Relaxed structures: Pnma Ni3B(010) on F-43m AlP(110)

4 cells of Ni3B(010) on 4 of AlP(110), with [101] along [1-1-2]; the film is strained by −0.4% and −4.7% in the plane and +3.1% along its normal. The learned potential PET-MAD placed the film on the substrate, for up to three pairs of terminations. DFT then relaxed up to 6 Å on each side of the interface, with the rest of the substrate held and the rest of the film rigid, and the same atoms of each slab alone.

The interface (40 Al, 32 B, 96 Ni and 40 P atoms), relaxed in r2SCAN+rVV10:
208
Lattice="3.8633 5.4636 0 -11.59 5.4636 0 0 0 44.8" pbc="T T F"
P -0.005 1.223 6.951
P -7.732 6.686 6.951
P -3.868 6.686 6.951
P -0.005 6.686 6.951
Al -1.936 2.326 7.559
Al -9.663 7.79 7.559
Al -5.799 7.79 7.559
Al -1.936 7.79 7.559
Al -0.001 0.003 8.973
Al -7.728 5.466 8.973
Al -3.864 5.466 8.973
Al -0.001 5.466 8.973
P -5.797 4.099 9.068
P -1.934 4.099 9.068
P 1.93 4.099 9.068
P -5.797 9.562 9.068
P 0 1.342 10.966
Al -1.93 2.717 11.005
P -7.727 6.805 10.966
P -3.863 6.805 10.966
P 0 6.805 10.966
Al -9.657 8.181 11.005
Al -5.794 8.181 11.005
Al -1.93 8.181 11.005
Al 0 0 12.913
P -5.795 4.098 12.913
P -1.932 4.098 12.913
P 1.932 4.098 12.913
Al -7.727 5.464 12.913
Al -3.863 5.464 12.913
Al 0 5.464 12.913
P -5.795 9.561 12.913
P 0 1.366 14.845
Al -5.795 2.732 14.845
Al -1.932 2.732 14.845
Al 1.932 2.732 14.845
P -7.727 6.83 14.845
P -3.863 6.83 14.845
P 0 6.829 14.845
Al -5.795 8.195 14.845
Al 0 0 16.776
P -5.795 4.098 16.776
P -1.932 4.098 16.776
P 1.932 4.098 16.776
Al -7.727 5.464 16.776
Al -3.863 5.464 16.776
Al 0 5.464 16.776
P -5.795 9.561 16.776
P 0 1.366 18.708
Al -5.795 2.732 18.708
Al -1.932 2.732 18.708
Al 1.932 2.732 18.708
P -7.727 6.83 18.708
P -3.863 6.83 18.708
P 0 6.829 18.708
Al -5.795 8.195 18.708
P -5.78 4.189 20.507
P 1.927 4.112 20.622
Al -0.008 5.409 20.617
Al -7.749 5.502 20.628
Al -3.825 5.475 20.635
P -1.951 4.043 20.687
Al -11.572 5.467 20.713
P -5.773 9.586 20.675
Al -1.822 8.12 22.212
P -7.733 7.047 22.39
Al -1.959 2.55 22.543
Al 1.782 2.701 22.504
P -3.878 6.951 22.494
P -0.085 6.553 22.674
P -0.038 1.218 22.762
Al -5.805 8.405 22.766
P -6.046 4.255 23.975
Ni -3.532 2.274 24.429
Al -7.506 6.267 24.545
Al -4.606 6.08 24.59
P 1.352 3.453 24.717
P -1.813 3.783 24.658
P -9.624 4.563 24.694
Ni -0.107 5.24 24.683
Al -2.272 7.452 24.776
Ni -10.691 6.631 24.876
Al -1.563 1.146 25.501
Ni -7.59 3.981 25.531
Ni -5.986 7.998 25.491
Ni -8.496 8.128 25.741
Ni -4.845 3.9 25.77
Ni -2.678 5.345 25.791
Ni -0.289 3.154 26.251
Ni -7.09 10.012 26.447
Ni 1.831 4.565 26.509
Ni -6.112 5.785 26.548
Ni -8.821 5.857 26.519
Ni -2.769 3.041 26.559
Ni -1.002 6.947 26.588
Ni -3.907 7.228 26.578
Ni 1.632 2.315 27.725
Ni -6.313 3.356 27.72
B -7.448 4.954 27.743
B -8.399 9.094 27.665
Ni -5.102 9.124 27.715
Ni -0.522 0.703 27.758
B -1.51 2.341 27.833
B -4.363 3.044 27.784
Ni -1.454 4.705 27.838
Ni -4.097 5.042 27.828
B -2.538 6.349 27.754
Ni 0.852 6.385 27.845
Ni -7.315 7.479 27.786
B 0.448 4.404 27.889
B -10.208 5.784 27.908
B -5.389 7.138 27.879
Ni 2.017 4.454 29.042
Ni -6.107 5.712 29.044
Ni -8.637 5.816 29.047
Ni -1.224 7.098 29.041
Ni -7.078 9.799 29
Ni -0.231 2.999 29.088
Ni -2.854 3.096 29.065
Ni -3.796 7.193 29.051
Ni -1.688 1.221 29.907
Ni -7.501 3.936 29.882
Ni -4.923 3.855 29.88
Ni -0.065 5.228 29.894
Ni -2.659 5.321 29.903
Ni -10.705 6.561 29.889
Ni -8.474 8.036 29.894
Ni -5.879 7.959 29.876
Ni -3.673 1.927 31.155
B -0.368 1.976 31.155
Ni 1.156 3.293 31.155
Ni -1.46 3.581 31.155
B -3.394 3.917 31.155
Ni -9.468 4.659 31.155
B -6.163 4.708 31.155
Ni 3.369 4.946 31.155
B 1.435 5.282 31.155
Ni -4.639 6.025 31.155
B -1.334 6.074 31.155
Ni -7.255 6.312 31.155
B -9.189 6.648 31.155
Ni -2.426 7.678 31.155
B -4.36 8.014 31.155
B -7.129 8.806 31.155
Ni -1.698 1.211 32.419
Ni -4.912 3.848 32.423
Ni -7.493 3.943 32.419
Ni -0.083 5.213 32.423
Ni -2.664 5.309 32.419
Ni -10.707 6.579 32.423
Ni -5.878 7.945 32.423
Ni -8.459 8.041 32.419
Ni -0.26 2.987 33.263
Ni -2.843 3.084 33.26
Ni 1.986 4.449 33.26
Ni -6.055 5.719 33.263
Ni -8.638 5.815 33.26
Ni -1.226 7.085 33.263
Ni -3.809 7.181 33.26
Ni -7.021 9.816 33.263
Ni -0.496 0.626 34.529
B -1.593 2.216 34.508
B -4.358 3.012 34.515
Ni -6.291 3.358 34.529
B 0.471 4.378 34.515
Ni -1.462 4.724 34.529
B -7.388 4.948 34.508
Ni -4.075 5.004 34.53
B -10.153 5.744 34.515
B -2.559 6.314 34.508
Ni 0.754 6.37 34.53
B -5.324 7.11 34.515
Ni -7.257 7.456 34.529
Ni -9.871 7.736 34.53
B -8.354 9.046 34.508
Ni -5.041 9.102 34.53
Ni -0.265 2.959 35.764
Ni -2.849 3.098 35.769
Ni 1.98 4.463 35.769
Ni -6.06 5.691 35.764
Ni -8.644 5.829 35.769
Ni -1.231 7.057 35.764
Ni -3.815 7.195 35.769
Ni -7.026 9.789 35.764
Ni -1.722 1.217 36.692
Ni -4.943 3.791 36.677
Ni -7.517 3.949 36.692
Ni -0.114 5.157 36.677
Ni -2.688 5.315 36.692
Ni -10.738 6.523 36.677
Ni -5.909 7.889 36.677
Ni -8.483 8.047 36.692
B -0.372 2.067 37.727
B -3.375 3.814 37.714
B -6.167 4.799 37.727
B 1.454 5.179 37.714
B -1.338 6.165 37.727
B -9.17 6.545 37.714
B -4.341 7.911 37.714
B -7.133 8.897 37.727
Ni -3.663 1.875 37.848
Ni 1.166 3.241 37.848
Ni -9.458 4.607 37.848
Ni -4.629 5.973 37.848
Ni -1.48 3.601 37.898
Ni 3.349 4.967 37.898
Ni -7.275 6.333 37.898
Ni -2.446 7.699 37.898

The strained slab of Pnma Ni3B(010) alone (32 B and 96 Ni atoms), relaxed in r2SCAN+rVV10:
128
Lattice="3.8633 5.4636 0 -11.59 5.4636 0 0 0 25.6" pbc="T T F"
Ni -1.627 1.15 6.761
Ni 0.877 1.245 6.785
Ni -7.423 3.882 6.762
Ni -4.917 3.977 6.785
Ni -2.595 5.247 6.761
Ni -0.088 5.344 6.784
Ni -8.39 7.98 6.762
Ni -5.883 8.075 6.784
Ni -2.868 3.022 7.37
Ni -0.323 3.099 7.362
Ni 1.962 4.39 7.372
Ni -8.662 5.755 7.371
Ni -6.119 5.83 7.363
Ni -3.833 7.121 7.371
Ni -1.291 7.196 7.363
Ni -7.085 9.928 7.363
B -1.592 2.253 8.656
B -4.361 3.022 8.681
B 0.468 4.388 8.682
B -7.388 4.984 8.657
Ni -4.1 5.037 8.731
B -10.156 5.754 8.682
B -2.559 6.349 8.658
Ni 0.73 6.403 8.73
B -5.327 7.119 8.682
Ni -9.895 7.769 8.731
B -8.354 9.081 8.657
Ni -5.066 9.134 8.731
Ni -0.52 0.618 8.755
Ni -6.315 3.349 8.755
Ni -1.485 4.715 8.754
Ni -7.281 7.447 8.754
Ni -0.278 2.992 9.966
Ni -2.853 3.083 9.972
Ni 1.977 4.449 9.973
Ni -6.073 5.723 9.966
Ni -8.648 5.815 9.973
Ni -1.243 7.09 9.966
Ni -3.818 7.181 9.973
Ni -7.038 9.821 9.966
Ni -1.707 1.214 10.823
Ni -7.502 3.945 10.823
Ni -4.918 3.852 10.812
Ni -0.088 5.218 10.811
Ni -2.673 5.311 10.823
Ni -10.713 6.584 10.811
Ni -5.883 7.949 10.811
Ni -8.468 8.043 10.823
Ni -3.681 1.926 12.079
B -0.376 1.976 12.078
Ni 1.148 3.292 12.079
Ni -1.467 3.58 12.078
B -3.402 3.916 12.079
Ni -9.476 4.658 12.079
B -6.171 4.707 12.078
Ni 3.362 4.946 12.078
B 1.427 5.282 12.079
Ni -4.647 6.024 12.079
B -1.342 6.073 12.078
Ni -7.262 6.312 12.078
B -9.197 6.648 12.079
Ni -2.433 7.678 12.078
B -4.368 8.014 12.079
B -7.137 8.805 12.078
Ni -1.705 1.211 13.342
Ni -4.919 3.847 13.346
Ni -7.5 3.942 13.342
Ni -0.09 5.213 13.346
Ni -2.671 5.308 13.342
Ni -10.714 6.579 13.346
Ni -5.885 7.945 13.346
Ni -8.466 8.04 13.342
Ni -0.267 2.986 14.187
Ni -2.851 3.083 14.183
Ni 1.978 4.449 14.183
Ni -6.062 5.718 14.187
Ni -8.646 5.815 14.183
Ni -1.233 7.084 14.187
Ni -3.817 7.181 14.183
Ni -7.028 9.816 14.187
B -1.601 2.216 15.432
B -4.365 3.011 15.438
B 0.464 4.377 15.438
B -7.396 4.947 15.432
B -10.16 5.743 15.438
B -2.566 6.313 15.432
B -5.331 7.109 15.438
B -8.361 9.045 15.432
Ni -0.504 0.626 15.453
Ni -6.299 3.358 15.453
Ni -1.47 4.724 15.453
Ni -4.083 5.004 15.454
Ni 0.746 6.369 15.454
Ni -7.265 7.455 15.453
Ni -9.878 7.735 15.454
Ni -5.049 9.101 15.454
Ni -0.273 2.959 16.688
Ni -2.856 3.097 16.693
Ni 1.973 4.463 16.693
Ni -6.068 5.69 16.688
Ni -8.651 5.829 16.693
Ni -1.239 7.056 16.688
Ni -3.822 7.195 16.693
Ni -7.034 9.788 16.688
Ni -1.73 1.217 17.615
Ni -4.95 3.791 17.601
Ni -7.524 3.948 17.615
Ni -0.121 5.157 17.601
Ni -2.695 5.314 17.615
Ni -10.745 6.523 17.601
Ni -5.916 7.888 17.601
Ni -8.49 8.046 17.615
B -3.382 3.813 18.637
B 1.447 5.179 18.637
B -9.177 6.545 18.637
B -4.348 7.911 18.637
B -0.379 2.067 18.65
B -6.174 4.799 18.65
B -1.345 6.165 18.65
B -7.14 8.896 18.65
Ni -3.67 1.875 18.772
Ni 1.159 3.24 18.772
Ni -1.488 3.6 18.821
Ni -9.466 4.606 18.772
Ni 3.341 4.966 18.821
Ni -4.636 5.972 18.772
Ni -7.283 6.332 18.821
Ni -2.454 7.698 18.821

The interface (40 Al, 32 B, 96 Ni and 40 P atoms), relaxed in r2SCAN+rVV10:
208
Lattice="3.8633 5.4636 0 -11.59 5.4636 0 0 0 44.8" pbc="T T F"
P -0.005 1.223 6.74
P -7.732 6.686 6.74
P -3.868 6.686 6.74
P -0.005 6.686 6.74
Al -1.936 2.326 7.348
Al -9.663 7.79 7.348
Al -5.799 7.79 7.348
Al -1.936 7.79 7.348
Al -0.001 0.003 8.763
Al -7.728 5.466 8.763
Al -3.864 5.466 8.763
Al -0.001 5.466 8.763
P -5.797 4.099 8.857
P -1.934 4.099 8.857
P 1.93 4.099 8.857
P -5.797 9.562 8.857
P 0 1.342 10.756
Al -1.93 2.717 10.795
P -7.727 6.805 10.756
P -3.863 6.805 10.756
P 0 6.805 10.756
Al -9.657 8.181 10.795
Al -5.794 8.181 10.795
Al -1.93 8.181 10.795
Al 0 0 12.703
P -5.795 4.098 12.703
P -1.932 4.098 12.703
P 1.932 4.098 12.703
Al -7.727 5.464 12.703
Al -3.863 5.464 12.703
Al 0 5.464 12.703
P -5.795 9.561 12.703
P 0 1.366 14.634
Al -5.795 2.732 14.634
Al -1.932 2.732 14.634
Al 1.932 2.732 14.634
P -7.727 6.83 14.634
P -3.863 6.83 14.634
P 0 6.829 14.634
Al -5.795 8.195 14.634
Al 0 0 16.566
P -5.795 4.098 16.566
P -1.932 4.098 16.566
P 1.932 4.098 16.566
Al -7.727 5.464 16.566
Al -3.863 5.464 16.566
Al 0 5.464 16.566
P -5.795 9.561 16.566
P 0 1.366 18.498
Al -5.795 2.732 18.498
Al -1.932 2.732 18.498
Al 1.932 2.732 18.498
P -7.727 6.83 18.498
P -3.863 6.83 18.498
P 0 6.829 18.498
Al -5.795 8.195 18.498
P 1.956 4.223 20.292
P -1.915 4.131 20.406
Al -7.722 5.408 20.402
Al -3.901 5.401 20.407
Al 0.005 5.503 20.418
Al 0.043 0.065 20.471
P -5.83 4.005 20.517
P -5.792 9.558 20.453
Al 1.975 2.904 22.18
P -7.787 6.905 22.209
P 0.073 6.888 22.329
Al -5.768 8.087 22.3
P 0.093 1.521 22.36
Al -1.88 2.835 22.371
P -3.944 6.592 22.431
Al -2.012 7.995 22.443
P 2.217 4.444 23.946
P -1.818 4.232 24.361
Al -4.035 5.064 24.424
Al 0.252 5.829 24.44
Al -7.735 6.909 24.534
Al 0.007 0.687 24.602
P -5.94 8.773 24.584
P -5.864 3.268 24.778
Ni -2.009 6.504 25.415
Ni -3.759 2.679 25.497
Ni -5.012 6.872 25.484
Ni -7.951 9.213 25.508
Ni -1.203 2.557 25.621
Ni -6.944 5.033 25.643
Ni -9.512 5.224 25.577
Ni 1.035 3.824 25.663
B -3.516 6.04 26.654
Ni -3.3 8.242 26.665
Ni 0.797 1.675 26.8
B -2.491 1.756 26.85
Ni -2.392 4.367 26.784
Ni -4.92 4.553 26.778
Ni 2.476 5.609 26.756
Ni -0.121 5.938 26.862
B -6.259 6.515 26.921
Ni -8.196 6.856 26.857
B -1.319 7.884 26.901
B -9.271 8.477 26.922
Ni -5.983 8.586 26.887
B -7.175 10.637 26.899
B -0.468 3.941 26.965
B -8.273 4.39 26.992
Ni -1.149 2.487 28.113
Ni -3.679 2.642 28.114
Ni 1.091 3.94 28.128
Ni -2.177 6.562 28.063
Ni -4.703 6.659 28.093
Ni -7.956 9.295 28.113
Ni -6.938 5.177 28.173
Ni -9.55 5.277 28.169
Ni -0.025 0.6 28.948
Ni -5.78 3.308 28.914
Ni -0.988 4.718 28.928
Ni 1.289 6.176 28.942
Ni -4.498 8.851 28.928
Ni -3.564 4.81 28.965
Ni -6.777 7.423 28.954
Ni -9.362 7.508 28.955
B -1.258 1.465 30.227
Ni 0.265 2.781 30.222
Ni -2.347 3.071 30.215
B -4.292 3.408 30.212
B -7.046 4.17 30.194
Ni 2.467 4.426 30.223
B 0.53 4.786 30.196
Ni -5.526 5.496 30.228
B -2.226 5.557 30.221
Ni -8.148 5.78 30.24
B -10.092 6.123 30.22
Ni -0.698 6.868 30.19
Ni -3.314 7.159 30.209
B -5.259 7.495 30.218
B -8.028 8.286 30.211
Ni -6.492 9.586 30.212
Ni -0.012 0.598 31.479
Ni -5.807 3.329 31.479
Ni -0.977 4.695 31.479
Ni -3.559 4.791 31.476
Ni 1.27 6.157 31.476
Ni -6.772 7.427 31.479
Ni -9.354 7.522 31.476
Ni -4.525 8.888 31.476
Ni -1.155 2.469 32.32
Ni -3.738 2.565 32.316
Ni 1.091 3.931 32.316
Ni -6.95 5.2 32.32
Ni -9.533 5.297 32.316
Ni -2.12 6.566 32.32
Ni -4.704 6.663 32.316
Ni -7.916 9.298 32.32
B -2.488 1.702 33.575
Ni 0.821 1.758 33.571
B -5.25 2.492 33.581
B -0.421 3.858 33.581
Ni -2.357 4.202 33.566
B -8.283 4.434 33.575
Ni -4.974 4.49 33.571
B -11.045 5.224 33.581
Ni 2.472 5.568 33.566
B -3.454 5.8 33.575
Ni -0.145 5.856 33.571
B -6.216 6.59 33.581
Ni -8.152 6.934 33.566
Ni -3.323 8.3 33.566
B -9.249 8.532 33.575
Ni -5.94 8.588 33.571
Ni -1.158 2.467 34.837
Ni -3.731 2.565 34.844
Ni 1.099 3.931 34.844
Ni -6.953 5.198 34.837
Ni -9.525 5.297 34.844
Ni -2.124 6.564 34.837
Ni -4.696 6.663 34.844
Ni -7.919 9.296 34.837
Ni -0.012 0.585 35.636
Ni -5.807 3.317 35.636
Ni -0.978 4.683 35.636
Ni -3.554 4.784 35.649
Ni 1.275 6.15 35.649
Ni -6.773 7.414 35.636
Ni -9.349 7.516 35.649
Ni -4.52 8.882 35.649
B -1.248 1.433 36.919
Ni 0.25 2.786 36.947
B -4.277 3.402 36.899
B -7.043 4.165 36.919
B 0.553 4.768 36.899
Ni -5.545 5.518 36.947
B -2.214 5.531 36.919
B -10.072 6.134 36.899
Ni -0.715 6.884 36.947
B -5.242 7.5 36.899
B -8.009 8.263 36.919
Ni -6.51 9.616 36.947
Ni -2.341 3.028 36.98
Ni 2.488 4.394 36.98
Ni -8.136 5.76 36.98
Ni -3.307 7.126 36.98
Ni 0.017 0.603 38.115
Ni -5.778 3.335 38.115
Ni -0.949 4.7 38.115
Ni -3.576 4.794 38.104
Ni 1.253 6.16 38.104
Ni -6.744 7.432 38.115
Ni -9.371 7.525 38.104
Ni -4.542 8.891 38.104

The strained slab of Pnma Ni3B(010) alone (32 B and 96 Ni atoms), relaxed in r2SCAN+rVV10:
128
Lattice="3.8633 5.4636 0 -11.59 5.4636 0 0 0 25.6" pbc="T T F"
Ni -3.779 2.561 6.546
Ni 1.052 3.926 6.546
Ni -9.575 5.292 6.546
Ni -4.742 6.659 6.546
Ni -1.144 2.459 6.558
Ni -6.939 5.189 6.557
Ni -2.11 6.558 6.559
Ni -7.906 9.289 6.559
B -2.503 1.73 7.744
Ni 0.824 1.745 7.747
Ni -2.381 4.221 7.708
B -8.298 4.462 7.744
Ni -4.971 4.478 7.747
Ni 2.447 5.587 7.709
B -3.468 5.827 7.745
Ni -0.141 5.842 7.746
Ni -8.176 6.951 7.708
Ni -3.347 8.319 7.709
B -9.263 8.557 7.745
Ni -5.937 8.573 7.746
B -5.271 2.491 7.769
B -0.441 3.855 7.768
B -11.066 5.222 7.769
B -6.235 6.586 7.767
Ni -1.168 2.483 9.031
Ni -3.737 2.565 9.041
Ni 1.092 3.931 9.042
Ni -6.963 5.215 9.031
Ni -9.532 5.297 9.041
Ni -2.133 6.581 9.031
Ni -4.703 6.663 9.042
Ni -7.928 9.312 9.031
Ni -0.011 0.607 9.843
Ni -5.806 3.339 9.843
Ni -0.976 4.705 9.843
Ni -6.772 7.436 9.843
Ni -3.546 4.79 9.851
Ni 1.282 6.155 9.851
Ni -9.341 7.521 9.851
Ni -4.512 8.887 9.851
B -1.256 1.46 11.121
Ni 0.269 2.775 11.117
Ni -2.351 3.061 11.121
B -4.292 3.41 11.118
B -7.051 4.191 11.121
Ni 2.478 4.427 11.121
B 0.538 4.775 11.118
Ni -5.527 5.507 11.117
B -2.221 5.557 11.121
Ni -8.146 5.793 11.121
B -10.086 6.142 11.118
Ni -0.697 6.873 11.118
Ni -3.317 7.159 11.121
B -5.257 7.508 11.118
B -8.017 8.289 11.121
Ni -6.492 9.605 11.118
Ni -0.01 0.601 12.383
Ni -5.805 3.333 12.383
Ni -0.976 4.698 12.383
Ni -3.557 4.794 12.379
Ni 1.272 6.16 12.379
Ni -6.771 7.43 12.383
Ni -9.352 7.526 12.379
Ni -4.523 8.892 12.379
Ni -1.153 2.472 13.223
Ni -3.736 2.568 13.22
Ni 1.093 3.934 13.22
Ni -6.948 5.204 13.223
Ni -9.531 5.3 13.22
Ni -2.119 6.57 13.223
Ni -4.702 6.666 13.22
Ni -7.914 9.301 13.223
B -2.486 1.706 14.478
Ni 0.823 1.761 14.474
B -5.248 2.495 14.485
B -0.419 3.861 14.485
Ni -2.355 4.205 14.47
B -8.281 4.438 14.478
Ni -4.972 4.493 14.474
B -11.043 5.227 14.485
Ni 2.474 5.571 14.47
B -3.452 5.803 14.478
Ni -0.143 5.859 14.474
B -6.214 6.593 14.485
Ni -8.15 6.937 14.47
Ni -3.321 8.303 14.47
B -9.247 8.535 14.478
Ni -5.938 8.591 14.474
Ni -1.156 2.47 15.741
Ni -3.729 2.568 15.748
Ni 1.1 3.934 15.748
Ni -6.951 5.202 15.741
Ni -9.524 5.3 15.748
Ni -2.122 6.567 15.741
Ni -4.694 6.666 15.748
Ni -7.917 9.299 15.741
Ni -0.011 0.588 16.54
Ni -5.806 3.32 16.54
Ni -0.976 4.686 16.54
Ni -6.771 7.418 16.54
Ni -3.552 4.787 16.553
Ni 1.277 6.153 16.553
Ni -9.347 7.519 16.553
Ni -4.518 8.885 16.553
B -1.246 1.436 17.822
B -4.275 3.405 17.802
B -7.041 4.168 17.822
B 0.554 4.771 17.802
B -2.212 5.534 17.822
B -10.07 6.137 17.802
B -5.241 7.503 17.802
B -8.007 8.266 17.822
Ni 0.252 2.789 17.851
Ni -2.34 3.032 17.884
Ni 2.49 4.397 17.884
Ni -5.543 5.521 17.851
Ni -8.134 5.763 17.884
Ni -0.714 6.887 17.851
Ni -3.305 7.129 17.884
Ni -6.509 9.619 17.851
Ni 0.019 0.606 19.018
Ni -5.776 3.338 19.018
Ni -0.947 4.704 19.018
Ni -3.575 4.797 19.008
Ni 1.255 6.163 19.008
Ni -6.742 7.435 19.018
Ni -9.37 7.529 19.008
Ni -4.54 8.895 19.008
